Relaxed crystal structures

KNa3H4 (R-3m), relaxed in r2SCAN+rVV10:
{"group": "R-3m", "cell": {"a": 3.511, "c": 34.919}, "sites": [["K", "3a", 0, 0, 0], ["Na", "3b", 0, 0, 0.5], ["Na", "6c", 0, 0, 0.2446], ["H", "6c", 0, 0, 0.1277], ["H", "6c", 0, 0, 0.3832]]}

KNaH2 (I41/amd), relaxed in r2SCAN+rVV10:
{"group": "I4_1/amd", "origin": 1, "cell": {"a": 5.31, "c": 10.211}, "sites": [["K", "4a", 0, 0, 0], ["Na", "4b", 0, 0, 0.5], ["H", "8e", 0, 0, 0.2713]]}

KNa2H3 (C2/m), relaxed in r2SCAN+rVV10:
{"group": "C2/m", "cell": {"a": 6.225, "b": 10.806, "c": 6.209, "beta": 109.23}, "sites": [["K", "4g", 0, 0.1685, 0], ["Na", "2b", 0, 0.5, 0], ["Na", "2c", 0, 0, 0.5], ["Na", "4h", 0, 0.3417, 0.5], ["H", "4i", 0.2791, 0, 0.2585], ["H", "8j", 0.2474, 0.3447, 0.2755]]}

KNaH2 (P63/mmc), relaxed in r2SCAN+rVV10:
{"group": "P6_3/mmc", "cell": {"a": 3.62, "c": 12.319}, "sites": [["Na", "2a", 0, 0, 0], ["K", "2d", "1/3", "2/3", 0.75], ["H", "4f", "1/3", "2/3", 0.1093]]}

KZnHF2 (P4/mmm), relaxed in r2SCAN:
{"group": "P4/mmm", "cell": {"a": 4.245, "c": 3.466}, "sites": [["K", "1d", 0.5, 0.5, 0.5], ["Zn", "1a", 0, 0, 0], ["H", "1b", 0, 0, 0.5], ["F", "2f", 0, 0.5, 0]]}
